Relaxed surfaces of LiGaBr4 (P21/c)

Miller indices refer to the conventional cell with roughly a = 7.4 Å, b = 7.0 Å, c = 13.7 Å, beta = 93.0°. A slab's termination, or an adsorbate's site, needn't be the most stable one. Unless it was free, the lattice is the bulk crystal's, which may come from another functional.

A (011) slab (32 Br, 8 Ga and 8 Li atoms), relaxed in r2SCAN+rVV10:
48
Lattice="7.3799 0 0 -0.6719 15.0588 0 0 0 26.2522" pbc="T T F"
Br 6.74 7.709 7.043
Br 3.002 7.261 7.724
Br 2.362 1.785 7.882
Ga 4.951 8.333 8.395
Br 4.683 10.658 8.442
Br 6.097 1.11 8.807
Br 0.336 4.713 9.291
Li 0.843 7.535 9.282
Li 1.206 0.119 9.592
Br 0.993 10.3 9.619
Ga 2.141 3.256 9.676
Br 2.668 13.653 9.979
Br 4.077 4.424 10.149
Ga 4.592 14.816 10.548
Br 5.662 7.791 10.596
Li 5.834 10.5 10.787
Br 6.383 13.316 10.917
Li 6.195 3.049 10.954
Br 1.372 1.91 11.481
Br 1.992 7.383 11.706
Ga 1.79 9.693 11.759
Br 5.041 1.162 12.39
Br 3.716 10.82 12.389
Br 6.704 4.761 13.062
Br 0.004 10.298 13.191
Br 2.993 4.239 13.863
Br 1.667 13.896 13.862
Ga 4.918 5.365 14.493
Br 4.716 7.675 14.546
Br 5.336 13.149 14.771
Br 0.325 1.743 15.335
Li 0.513 12.01 15.298
Li 0.875 4.559 15.465
Ga 2.116 0.243 15.704
Br 1.046 7.268 15.656
Br 2.632 10.635 16.103
Br 4.04 1.406 16.273
Br 5.715 4.759 16.633
Ga 4.567 11.803 16.576
Li 5.502 14.94 16.66
Li 5.865 7.524 16.971
Br 6.372 10.346 16.962
Br 0.611 13.949 17.445
Br 2.025 4.401 17.811
Ga 1.757 6.726 17.857
Br 4.346 13.273 18.37
Br 3.706 7.798 18.528
Br -0.032 7.35 19.209

A (010) slab (32 Br, 8 Ga and 8 Li atoms), relaxed in r2SCAN+rVV10:
48
Lattice="7.3799 0 0 -0.6719 13.4682 0 0 0 28.5739" pbc="T T F"
Br 6.746 4.226 7.063
Br 4.661 7.477 7.125
Br 3.007 4.08 7.883
Ga 4.949 5.342 8.032
Br 0.924 7.744 8.22
Li 0.864 5.022 9.15
Li 5.809 8.194 9.385
Br 5.675 5.761 10.264
Br 0.343 2.521 10.423
Ga 1.781 8.119 10.381
Br 3.698 9.43 10.406
Br 1.685 12.735 10.388
Br 4.07 2.612 11.329
Br 2.016 6.022 11.35
Ga 2.133 1.348 11.409
Br -0.007 9.271 11.43
Br 5.371 12.583 11.63
Li 0.523 11.785 12.555
Li 6.211 1.728 12.66
Br 1.37 0.901 13.603
Br 6.718 4.233 13.766
Br 4.708 7.492 13.754
Ga 4.585 12.138 13.815
Br 2.659 10.854 13.869
Br 2.994 4.12 14.705
Br 5.044 0.757 14.82
Ga 4.92 5.404 14.759
Br 6.382 10.967 14.808
Br 1.034 7.635 14.971
Li 5.875 8.462 15.913
Li 0.858 5.051 16.019
Br 5.707 5.849 16.944
Br 0.329 2.537 17.144
Ga 1.797 8.082 17.165
Br 3.734 9.347 17.245
Br 1.68 12.756 17.224
Ga 2.117 1.385 18.193
Br 4.034 2.695 18.168
Br 2.021 6.001 18.185
Br 0.007 9.255 18.151
Br 5.339 12.495 18.31
Li 6.145 1.46 19.189
Li 0.528 11.756 19.424
Br 1.26 1.01 20.354
Ga 4.613 12.076 20.542
Br 2.671 10.814 20.691
Br 4.997 0.743 21.449
Br 6.41 10.96 21.511

A (012) slab (48 Br, 12 Ga and 12 Li atoms), relaxed in r2SCAN+rVV10 with the first 41 atoms held:
72
Lattice="7.3799 0 0 -0.6719 19.0497 0 0 0 31.376" pbc="T T F"
Li 1.177 1.219 11.482
Br 6.705 9.293 11.792
Ga 1.799 14.396 12.151
Br 2.98 8.557 12.378
Br 6.369 18.104 12.506
Ga 5.245 0.589 12.631
Ga 2.135 4.175 12.847
Br 0.339 5.71 12.972
Br 3.728 15.256 13.101
Ga 4.909 9.417 13.327
Br 4.064 5.124 13.708
Br 0.003 14.521 13.686
Li 6.203 3.545 13.997
Li 0.841 8.268 13.957
Br 1.352 2.316 14.08
Br 4.704 11.607 14.085
Br 5.04 1.345 14.821
Br 1.016 10.865 15.055
Br 5.692 8.184 15.186
Br 1.668 17.704 15.42
Br 2.004 7.443 16.156
Li 0.505 15.504 16.244
Br 5.356 16.734 16.161
Li 5.867 10.782 16.284
Br 2.644 13.925 16.533
Br 6.705 4.529 16.555
Ga 1.799 9.633 16.914
Br 2.98 3.793 17.14
Br 6.369 13.34 17.269
Ga 4.573 14.875 17.394
Ga 1.463 18.461 17.61
Br 0.339 0.946 17.735
Br 3.728 10.492 17.863
Ga 4.909 4.653 18.09
Br 0.003 9.757 18.449
Br 4.064 0.361 18.47
Li 0.841 3.504 18.719
Br 4.704 6.843 18.847
Br 0.68 16.602 18.842
Li 5.531 17.831 18.759
Br 4.368 15.631 19.584
Br 6.797 13.846 7.075
Br 3.071 13.14 7.587
Ga 4.992 14.033 8.55
Li 0.936 13.318 9.144
Br 4.684 16.247 9.248
Br 1 15.68 10.317
Br 5.707 12.886 10.48
Br 2.353 3.409 10.648
Br 1.996 12.238 11.328
Br 6.059 2.405 11.351
Li 5.816 15.427 11.486
Br 2.662 18.712 11.686
Br 1.024 6.078 19.779
Br 5.69 3.4 19.931
Br 1.636 12.985 20.224
Br 5.322 11.954 20.809
Br 1.989 2.666 20.927
Li 0.509 10.747 21.035
Li 5.845 5.968 21.119
Br 2.611 9.154 21.314
Ga 1.727 4.867 21.691
Br 6.336 8.612 22.06
Ga 4.542 10.135 22.126
Ga 1.343 13.759 22.407
Br -0.449 15.262 22.556
Br 3.679 5.666 22.665
Li 5.398 13.173 23.117
Br -0.061 5.039 23.175
Br 3.265 14.748 23.276
Br 0.589 11.881 23.615
Br 4.306 11.026 24.264

A (001) slab (16 Br, 4 Ga and 4 Li atoms), relaxed in r2SCAN+rVV10:
24
Lattice="7.3799 0 0 0 6.7361 0 0 0 26.0417" pbc="T T F"
Br 3.715 1.216 6.938
Br 0.054 2.084 7.066
Li 1.566 0.227 8.143
Ga 5.64 1.151 8.245
Br 6.371 5.696 8.741
Br 2.639 4.617 8.862
Br 5.358 2.171 10.327
Br 1.677 1.01 10.642
Ga 2.452 5.528 10.994
Li 6.492 0.026 11.319
Br 0.677 4.51 12.167
Br 4.389 5.443 12.257
Br 3.327 2.075 13.785
Br 7.039 1.142 13.874
Li 1.223 3.394 14.723
Ga 5.264 2.16 15.047
Br 6.039 4.378 15.4
Br 2.358 5.539 15.714
Br 5.077 1.249 17.179
Br 1.345 2.328 17.3
Ga 2.076 4.519 17.797
Li 6.15 3.595 17.898
Br 0.282 5.452 18.976
Br 4.001 4.584 19.104

A (13-3) slab (96 Br, 24 Ga and 24 Li atoms), relaxed in r2SCAN+rVV10:
144
Lattice="15.0738 0 0 3.997 22.7941 0 0 0 29.5423" pbc="T T F"
Br 3.221 6.751 7.115
Br 9.427 9.595 7.216
Br 3.434 3.245 8.661
Br 6.745 11.946 8.727
Ga 2.464 5.344 8.82
Br 15.21 5.217 8.893
Br 6.293 8.104 8.902
Ga 7.795 9.946 8.882
Br 9.672 6.147 9.006
Br 15.735 9.015 9.014
Br 6.807 22.358 8.989
Br 8.892 2.39 9.078
Li 3.538 8.477 9.119
Li 10.693 8.527 9.15
Br 7.086 18.917 10.643
Li 3.056 1.572 10.749
Br 6.326 4.776 10.744
Br 3.584 10.516 10.701
Ga 7.399 2.73 10.835
Br 3.049 6.533 10.807
Br 12.57 7.592 10.754
Ga 16.321 10.422 10.838
Br 15.236 12.421 10.814
Ga 6.104 21.016 10.762
Br 5.851 0.964 10.916
Br 12.117 3.772 10.89
Ga 11.013 5.804 10.926
Li 15.424 6.984 10.856
Br 9.064 9.553 10.871
Br 3.77 20.881 10.853
Br 13.379 21.913 10.945
Br 15.379 1.935 11.003
Li 7.76 7.015 11.031
Br 6.476 15.247 10.957
Li 10.494 1.663 11.074
Br 12.54 18.1 11.07
Br 9.605 6.168 12.735
Br 15.72 9.063 12.705
Br 6.76 11.834 12.663
Ga 5.745 13.926 12.732
Li 6.719 17.256 12.722
Br 9.97 20.461 12.738
Br 6.686 22.266 12.697
Br 12.267 0.481 12.773
Br 8.694 2.418 12.805
Br 3.267 3.309 12.783
Br 6.067 8.105 12.845
Br 3.414 13.805 12.792
Ga 11.045 18.414 12.829
Br 15.768 19.461 12.837
Li 3.991 22.593 12.822
Ga 0.948 3.246 12.862
Br 14.994 5.321 12.936
Br 12.136 11.026 12.865
Br 9.502 16.647 12.907
Ga 14.688 21.509 12.864
Br 13.006 14.817 12.952
Br 3.959 17.622 12.985
Li 11.444 22.647 12.957
Li 14.14 17.357 13.051
Br 6.444 4.721 14.616
Li 13.984 10.18 14.551
Br 15.335 1.937 14.709
Ga 5.405 6.792 14.706
Br 12.75 7.616 14.742
Li 6.379 10.266 14.74
Ga 10.733 11.318 14.703
Br 9.637 13.351 14.728
Br 6.34 15.168 14.668
Br 15.923 16.179 14.726
Br 6.928 19.018 14.745
Br 13.268 21.845 14.678
Br 5.759 0.989 14.833
Br 3.089 6.702 14.798
Br 9.168 9.54 14.816
Br 15.454 12.369 14.814
Ga 14.358 14.401 14.839
Li 3.638 15.454 14.803
Br 12.341 18.104 14.801
Ga 4.612 18.927 14.836
Br 11.823 3.875 14.865
Br 3.677 10.551 14.874
Br 18.647 20.998 14.926
Li 11.107 15.539 14.992
Li 10.952 8.363 16.492
Li 13.647 3.073 16.586
Br 6.058 8.098 16.557
Br 15.589 9.073 16.635
Br 12.085 10.903 16.591
Br 10.097 20.398 16.606
Br 12.4 0.508 16.738
Li 6.026 3.127 16.72
Ga 10.403 4.211 16.679
Br 9.324 6.259 16.705
Ga 14.046 7.306 16.713
Br 12.956 14.694 16.677
Br 3.95 17.615 16.698
Ga 9.07 22.474 16.681
Br 8.828 2.445 16.769
Br 3.332 3.454 16.845
Br 15.121 5.259 16.805
Li 3.299 8.463 16.82
Ga 4.273 11.794 16.811
Br 6.603 11.914 16.751
Br 9.372 16.657 16.837
Br 15.487 19.551 16.808
Br 6.75 22.411 16.759
Br 3.257 13.886 16.88
Br 5.716 0.99 18.539
Li 10.6 1.262 18.469
Br 12.551 7.62 18.472
Li 17.331 18.705 18.511
Br 15.244 1.961 18.626
Br 11.713 3.807 18.597
Br 3.541 10.473 18.585
Ga 14.078 19.916 18.616
Ga 13.695 0.196 18.707
Br 6.247 4.839 18.69
Br 9.855 13.299 18.728
Ga 8.77 15.298 18.704
Br 16.027 16.167 18.672
Li 9.667 18.735 18.686
Br 6.969 19.186 18.735
Br 12.974 21.948 18.652
Li 2.964 1.354 18.793
Ga 3.913 4.703 18.781
Br 6.434 15.203 18.841
Br 12.521 18.128 18.789
Br 3.691 20.944 18.798
Br 2.931 6.803 18.899
Li 6.479 17.242 20.423
Li 14.399 17.193 20.393
Br 12.202 0.536 20.464
Br 9.356 16.705 20.528
Br 15.419 19.573 20.536
Br 3.211 3.361 20.554
Br 3.725 17.616 20.64
Br 9.881 20.502 20.649
Ga 17.296 15.774 20.661
Ga 7.553 20.375 20.722
Br 3.273 13.774 20.815
Br 6.584 22.475 20.881
Br 15.664 16.125 22.327
Br 6.797 18.969 22.427

A (10-3) slab (48 Br, 12 Ga and 12 Li atoms), relaxed in r2SCAN+rVV10:
72
Lattice="6.7361 0 0 0 25.343 0 0 0 28.0164" pbc="T T F"
Br 1.89 7.948 7.041
Br 4.64 11.096 7.134
Li 6.645 9.547 7.492
Br 5.504 14.418 8.943
Br 1.188 4.692 8.958
Ga 1.084 7.004 9.042
Br 1.461 17.509 9.03
Br 5.601 7.849 9.139
Ga 5.529 12.152 9.05
Br 5.461 20.623 9.12
Br 0.985 11.198 9.157
Li 3.443 19.092 9.488
Br 2.141 7.921 10.904
Br 4.65 23.958 10.926
Br 2.068 1.674 10.985
Br 4.521 11.204 10.975
Br 2.121 14.27 10.961
Ga 2.24 16.582 11.048
Ga 4.583 21.692 11.033
Li 0.187 3.467 11.17
Br 4.588 4.798 11.185
Li 0.017 9.465 11.219
Br 4.463 17.418 11.17
Br 2.386 20.765 11.152
Li 3.434 13.028 12.865
Br 1.18 17.511 12.901
Br 1.295 23.82 12.922
Ga 1.199 0.791 12.975
Br 5.739 1.679 13.04
Br 1.162 11.204 13.004
Br 5.591 20.743 12.962
Ga 5.529 5.807 13.061
Br 5.405 8.119 13.081
Br 1.009 4.975 13.158
Br 5.616 14.405 13.175
Li 3.328 18.984 13.253
Br 2.248 1.729 14.841
Li 6.697 22.493 14.764
Br 2.036 8.015 14.936
Br 4.377 11.159 14.859
Br 4.53 4.93 15.012
Ga 2.16 10.327 14.956
Br 2.371 14.455 14.976
Ga 4.567 15.343 15.041
Br 4.663 17.657 15.094
Br 2.223 20.734 15.054
Br 4.548 23.966 15.116
Li 0.066 3.106 15.152
Li 3.385 6.669 16.797
Br 1.22 11.336 16.831
Li 3.555 12.667 16.847
Br 1.095 24.059 16.846
Br 5.754 20.712 16.865
Br 1.153 4.93 17.041
Br 5.436 14.46 17.031
Ga 1.215 19.785 16.984
Ga 5.608 24.895 16.968
Br 5.489 1.864 17.055
Br 5.509 8.213 17.112
Br 1.282 17.519 17.09
Li 0.075 22.385 18.528
Br 4.353 4.936 18.859
Br 2.233 8.285 18.877
Br 2.093 20.854 18.896
Ga 2.161 3.982 18.966
Ga 4.452 9.13 18.974
Br 4.829 23.968 18.986
Br 2.136 1.716 19.073
Br 4.556 11.442 19.058
Li 3.277 6.587 20.524
Br 1.272 5.038 20.883
Br 5.258 8.186 20.975

A (11-1) slab (48 Br, 12 Ga and 12 Li atoms), relaxed in r2SCAN+rVV10:
72
Lattice="9.9919 0 0 4.9545 14.2071 0 0 0 30.0422" pbc="T T F"
Br 4.724 7.77 7.146
Br 3.008 4.32 7.544
Br 9.291 2.795 8.259
Ga 4.319 5.893 8.515
Br 12.393 13.625 9.026
Br 6.397 5.038 9.293
Br 8.925 11.903 9.271
Li 6.915 2.303 9.352
Li 4.472 9.012 9.35
Br 4.53 1.504 9.96
Ga 10.29 13.517 10.116
Br 6.899 8.777 10.228
Ga 10.067 2.236 10.389
Br 0.929 0.071 10.486
Br 3.449 6.928 10.487
Br 1.576 3.822 11.174
Br 4.008 10.843 11.192
Li 13.546 13.663 11.546
Br 8.067 2.157 11.694
Li 6.028 6.493 11.67
Br 10.411 9.143 11.726
Ga 6 9.91 12.106
Br 8.514 5.824 12.363
Br 10.929 13.096 12.379
Br 4.914 4.309 12.896
Br 7.37 11.569 12.93
Ga 9.888 7.463 13.254
Br 5.433 8.22 13.594
Li 9.882 10.884 13.624
Li 2.259 3.735 13.731
Br 2.85 0.99 13.754
Br 11.871 6.493 14.094
Br 14.278 13.508 14.144
Br 9.964 3.094 14.846
Ga 0.796 0.92 14.918
Br 12.322 10.381 14.911
Ga 5.564 3.831 15.125
Br 8.985 8.577 15.132
Br 6.388 1.657 15.196
Br 7.029 5.45 15.899
Br 9.436 12.465 15.948
Li 4.101 1.016 16.311
Br 3.51 3.761 16.288
Li 11.425 8.074 16.418
Br 5.882 10.738 16.448
Ga 11.419 11.495 16.789
Br 1.446 0.442 17.146
Br 3.944 7.389 17.112
Br 10.377 5.863 17.663
Br 12.793 13.134 17.679
Ga 5.315 9.048 17.936
Br 8.285 2.594 18.348
Br 10.896 9.815 18.316
Li 5.287 12.465 18.372
Li 7.76 5.295 18.496
Br 4.785 0.929 18.868
Br 7.307 8.115 18.85
Br 5.431 4.68 19.556
Br 7.866 12.03 19.555
Ga 6.285 2.515 19.653
Br 4.416 10.181 19.814
Ga 11.017 5.441 19.926
Br 1.83 3.247 20.082
Li 9.438 2.448 20.69
Li 6.842 9.946 20.692
Br 4.918 13.92 20.75
Br 12.381 7.055 20.771
Br 8.913 5.333 21.016
Ga 6.996 13.065 21.528
Br 7.061 1.956 21.783
Br 3.352 0.431 22.498
Br 6.591 11.188 22.896

A (111) slab (48 Br, 12 Ga and 12 Li atoms), relaxed in r2SCAN+rVV10 with the first 28 atoms held:
72
Lattice="9.9919 0 0 4.0449 14.5209 0 0 0 28.5959" pbc="T T F"
Br 8.538 5.644 11.645
Br 10.026 2.123 11.667
Li 7.726 0.924 12.041
Li 9.659 8.147 12.132
Br 2.137 7.127 12.224
Br 3.597 3.457 12.314
Br 9.131 14.457 12.337
Br 10.503 10.82 12.492
Ga 9.192 3.828 13.012
Br 7.14 3.01 13.854
Br 4.051 10.075 13.908
Br 12.46 13.695 13.943
Br 5.518 6.545 13.953
Ga 3.52 7.811 13.951
Ga 9.608 10.43 14.644
Br 7.609 11.696 14.643
Br 1.942 0.709 14.742
Br 10.66 4.546 14.653
Br 9.076 8.166 14.688
Ga 13.927 14.413 15.584
Br 2.624 7.421 16.104
Br 5.485 0.263 16.282
Br 3.997 3.784 16.259
Br 10.99 11.113 16.372
Li 3.468 10.093 16.464
Li 1.356 2.796 16.554
Br 9.048 1.597 16.929
Br 4.59 12.597 16.951
Br 4.665 4.323 6.856
Br 3.247 7.877 6.96
Br 6.942 8.968 7.5
Br 4.983 12.402 7.845
Li 2.854 3.054 7.977
Li 4.621 9.808 8.045
Ga 3.759 6.004 8.256
Br 1.779 4.996 9.057
Br 8.698 11.936 9.241
Br 3.068 0.987 9.272
Ga 8.217 9.66 9.333
Br 10.113 8.33 9.436
Br 5.229 6.514 9.976
Ga 4.05 12.354 10.008
Br 12.145 13.711 10.023
Br 6.454 2.626 10.092
Br 3.447 10.101 10.243
Ga 4.463 1.755 10.999
Br 7.132 9.355 11.422
Br 5.542 13.018 11.677
Li 7.974 11.928 11.782
Li 5.897 4.719 11.939
Li 7.23 13.522 16.657
Li 5.153 6.312 16.814
Br 7.585 5.222 16.919
Br 5.995 8.885 17.174
Ga 4.619 1.965 17.597
Br 9.68 8.139 18.353
Br 2.628 1.094 18.504
Br 10.974 4.529 18.573
Ga 9.077 5.887 18.588
Br 7.899 11.727 18.62
Br 3.015 9.91 19.16
Br 6.014 2.732 19.324
Ga 4.91 8.581 19.263
Br 4.429 6.304 19.355
Br 11.348 13.245 19.539
Ga 9.369 12.237 20.34
Li 6.228 0.665 20.619
Li 8.506 8.433 20.55
Br 8.145 5.839 20.751
Br 6.185 9.272 21.096
Br 9.881 10.364 21.636
Br 8.462 13.918 21.74

A (100) slab (32 Br, 8 Ga and 8 Li atoms), relaxed in r2SCAN+rVV10 with the first 20 atoms held:
48
Lattice="6.7361 0 0 0 13.4849 0 0 0 27.8733" pbc="T T F"
Br 4.531 5.887 11.636
Br 5.573 12.63 11.636
Ga 4.56 1.236 11.737
Ga 5.544 7.979 11.737
Br 2.374 0.833 12.541
Br 0.994 7.575 12.541
Li 6.67 4.974 12.846
Li 3.434 11.717 12.846
Br 5.557 2.498 13.473
Br 4.547 9.24 13.473
Br 2.189 4.245 14.401
Br 1.179 10.987 14.401
Li 3.302 1.768 15.027
Li 0.066 8.511 15.027
Br 5.742 5.91 15.332
Br 4.363 12.652 15.332
Ga 1.192 5.506 16.136
Ga 2.176 12.249 16.136
Br 1.163 0.855 16.237
Br 2.205 7.598 16.237
Br 2.334 3.631 7.004
Br 1.034 10.373 7.004
Br 6.001 5.767 7.836
Br 4.103 12.509 7.836
Li 2.99 1.417 8.175
Li 0.378 8.159 8.175
Ga 1.361 5.054 8.604
Ga 2.007 11.797 8.604
Br 0.802 0.324 8.731
Br 2.566 7.066 8.731
Br 4.636 2.476 9.781
Br 5.469 9.218 9.781
Br 1.26 3.98 10.675
Br 2.108 10.722 10.675
Br 4.628 2.763 17.199
Br 5.476 9.505 17.199
Br 1.268 4.267 18.092
Br 2.101 11.009 18.092
Br 4.17 6.419 19.142
Br 5.934 13.161 19.142
Ga 4.729 1.688 19.269
Ga 5.375 8.431 19.269
Li 6.358 5.326 19.699
Li 3.746 12.068 19.699
Br 2.633 0.976 20.038
Br 0.735 7.718 20.038
Br 5.702 3.111 20.87
Br 4.402 9.854 20.87

A (10-2) slab (48 Br, 12 Ga and 12 Li atoms), relaxed in r2SCAN+rVV10:
72
Lattice="6.7361 0 0 0 19.4901 0 0 0 28.5626" pbc="T T F"
Br 4.662 5.545 6.954
Br 5.442 15.29 6.954
Br 1.897 2.434 7.497
Br 1.471 12.179 7.497
Li 6.665 4.097 7.623
Li 3.439 13.842 7.623
Br 5.509 9.17 8.062
Br 4.595 18.915 8.062
Ga 5.554 6.968 8.613
Ga 4.551 16.713 8.613
Br 1.011 6.069 8.9
Br 2.357 15.815 8.9
Br 5.635 2.808 9.603
Br 4.469 12.553 9.603
Ga 1.117 1.938 9.661
Ga 2.251 11.683 9.661
Br 2.137 9.414 10.084
Br 1.232 19.159 10.084
Br 4.546 6.421 10.692
Br 5.558 16.166 10.692
Br 2.177 3.24 11.278
Li 0.029 4.758 11.268
Br 1.191 12.985 11.278
Li 3.339 14.503 11.268
Br 4.499 0.243 12.156
Li 3.45 8.491 12.21
Br 5.605 9.988 12.156
Li 6.654 18.236 12.21
Br 1.179 6.837 12.676
Br 2.189 16.582 12.676
Br 5.443 3.829 13.391
Br 4.661 13.574 13.391
Ga 5.525 1.547 13.786
Ga 4.579 11.292 13.786
Br 0.979 0.686 13.997
Br 2.389 10.432 13.997
Br 4.347 7.211 14.565
Br 5.757 16.956 14.565
Ga 2.157 6.351 14.776
Ga 1.211 16.096 14.776
Br 2.075 4.069 15.171
Br 1.293 13.814 15.171
Br 4.547 1.061 15.886
Br 5.557 10.806 15.886
Br 1.131 7.654 16.406
Li 3.286 9.151 16.353
Br 2.237 17.399 16.406
Li 0.082 18.897 16.353
Li 3.397 3.139 17.294
Br 5.545 4.658 17.285
Li 6.707 12.884 17.294
Br 4.559 14.403 17.285
Br 1.178 1.476 17.87
Br 2.19 11.221 17.87
Br 4.6 8.228 18.479
Br 5.505 17.973 18.479
Ga 4.485 5.959 18.901
Ga 5.619 15.704 18.901
Br 2.267 5.089 18.96
Br 1.101 14.834 18.96
Br 4.379 1.828 19.663
Br 5.725 11.573 19.663
Ga 2.186 0.93 19.95
Ga 1.183 10.675 19.95
Br 1.227 8.473 20.5
Br 2.141 18.218 20.5
Li 3.297 3.8 20.939
Li 0.071 13.545 20.939
Br 5.265 5.464 21.065
Br 4.839 15.209 21.065
Br 1.294 2.352 21.609
Br 2.074 12.097 21.609

A (110) slab (48 Br, 12 Ga and 12 Li atoms), relaxed in r2SCAN+rVV10 with the first 26 atoms held:
72
Lattice="9.9919 0 0 -0.4962 13.4758 0 0 0 28.563" pbc="T T F"
Br 8.075 5.843 11.588
Br 1.421 7.633 12.002
Br 3.377 10.831 12.381
Li 0.577 4.999 12.58
Br 6.897 12.547 12.606
Br 9.447 2.479 12.979
Br 3.047 4.072 13.015
Li 6.807 1.652 13.595
Br 4.961 7.418 13.588
Br 8.519 9.192 13.724
Ga 4.845 12.067 13.678
Ga 0.525 8.003 14.159
Br 0.448 12.655 14.206
Br 4.507 0.654 14.357
Ga 4.429 5.305 14.404
Br 6.428 4.116 14.839
Ga 0.11 1.241 14.885
Br -0.006 5.891 14.975
Li 8.139 11.656 14.968
Br 1.908 9.237 15.548
Br 5.499 10.829 15.584
Br 8.049 0.762 15.957
Li 4.378 8.31 15.983
Br 1.577 2.478 16.182
Br 3.534 5.676 16.561
Br 6.872 7.465 16.975
Br 5.814 7.417 7.069
Br 8.05 11.007 7.215
Br 1.455 12.837 7.644
Br 4.007 2.722 8.032
Br 7.733 4.131 8.017
Li 5.379 5.077 8.152
Br 9.51 7.531 8.564
Ga 9.367 12.2 8.628
Br 3.02 9.414 8.697
Li 1.38 1.693 8.947
Ga 4.948 8.166 9.12
Br 4.999 12.841 9.179
Br 9.018 0.799 9.335
Ga 9.01 5.454 9.455
Ga 4.678 1.406 9.905
Br 1.011 4.254 9.89
Li 2.732 11.721 9.936
Br 4.375 6.135 10.168
Br 6.433 9.393 10.434
Br 0.045 11.015 10.575
Li 8.912 8.54 10.936
Br 2.66 0.913 11.044
Br 6.134 2.656 11.2
Br 8.812 10.652 17.363
Br 2.294 12.395 17.519
Li 6.034 4.768 17.627
Br 4.91 2.294 17.988
Br 8.513 3.915 18.129
Br 0.579 7.173 18.395
Li 2.223 1.588 18.627
Br 3.944 9.054 18.673
Ga 0.277 11.902 18.658
Ga 5.937 7.855 19.108
Br 5.928 12.51 19.228
Br 9.947 0.467 19.384
Ga 0.006 5.142 19.443
Li 3.574 11.615 19.616
Ga 5.579 1.109 19.935
Br 1.934 3.894 19.866
Br 5.436 5.778 19.999
Li 9.568 8.232 20.411
Br 7.213 9.177 20.546
Br 0.947 10.587 20.531
Br 3.5 0.472 20.919
Br 6.897 2.302 21.348
Br 9.133 5.892 21.494

A (10-1) slab (32 Br, 8 Ga and 8 Li atoms), relaxed in r2SCAN+rVV10 with the first 20 atoms held:
48
Lattice="6.7361 0 0 0 15.0463 0 0 0 28.9052" pbc="T T F"
Br 2.205 5.497 11.922
Br 1.255 1.717 11.966
Br 1.179 9.351 11.982
Br 2.374 13.165 11.993
Br 5.481 6.748 13.636
Br 4.363 10.347 13.61
Br 5.557 14.161 13.62
Br 4.531 2.969 13.68
Ga 2.176 9.601 14.113
Li 6.67 1.58 14.287
Li 3.302 12.764 14.618
Ga 5.544 4.743 14.792
Br 1.163 11.375 15.225
Br 2.189 0.183 15.285
Br 0.994 3.997 15.296
Br 2.113 7.596 15.269
Br 5.742 1.178 16.913
Br 4.547 4.993 16.923
Br 4.623 12.626 16.939
Br 5.573 8.847 16.983
Br 4.713 6.223 7.047
Br 5.369 10.062 6.977
Li 0.026 5.128 8.158
Ga 5.521 8.135 8.159
Br 1.985 3.515 8.619
Br 1.012 7.475 8.718
Br 4.581 0.841 10.241
Br 4.491 8.272 10.295
Br 5.523 12.154 10.33
Br 5.695 4.537 10.43
Ga 1.169 3.718 10.816
Li 3.563 10.733 11.165
Li 0.073 6.905 11.347
Ga 4.557 13.971 11.469
Ga 1.189 0.373 17.436
Li 3.442 7.439 17.559
Li 0.195 3.611 17.74
Ga 4.537 10.626 18.089
Br 2.327 9.807 18.475
Br 2.155 2.189 18.575
Br 1.123 6.072 18.61
Br 1.213 13.503 18.664
Br 4.38 6.869 20.187
Br 5.353 10.829 20.286
Ga 2.152 6.209 20.747
Li 3.395 9.216 20.747
Br 2.001 4.282 21.928
Br 1.345 8.121 21.859
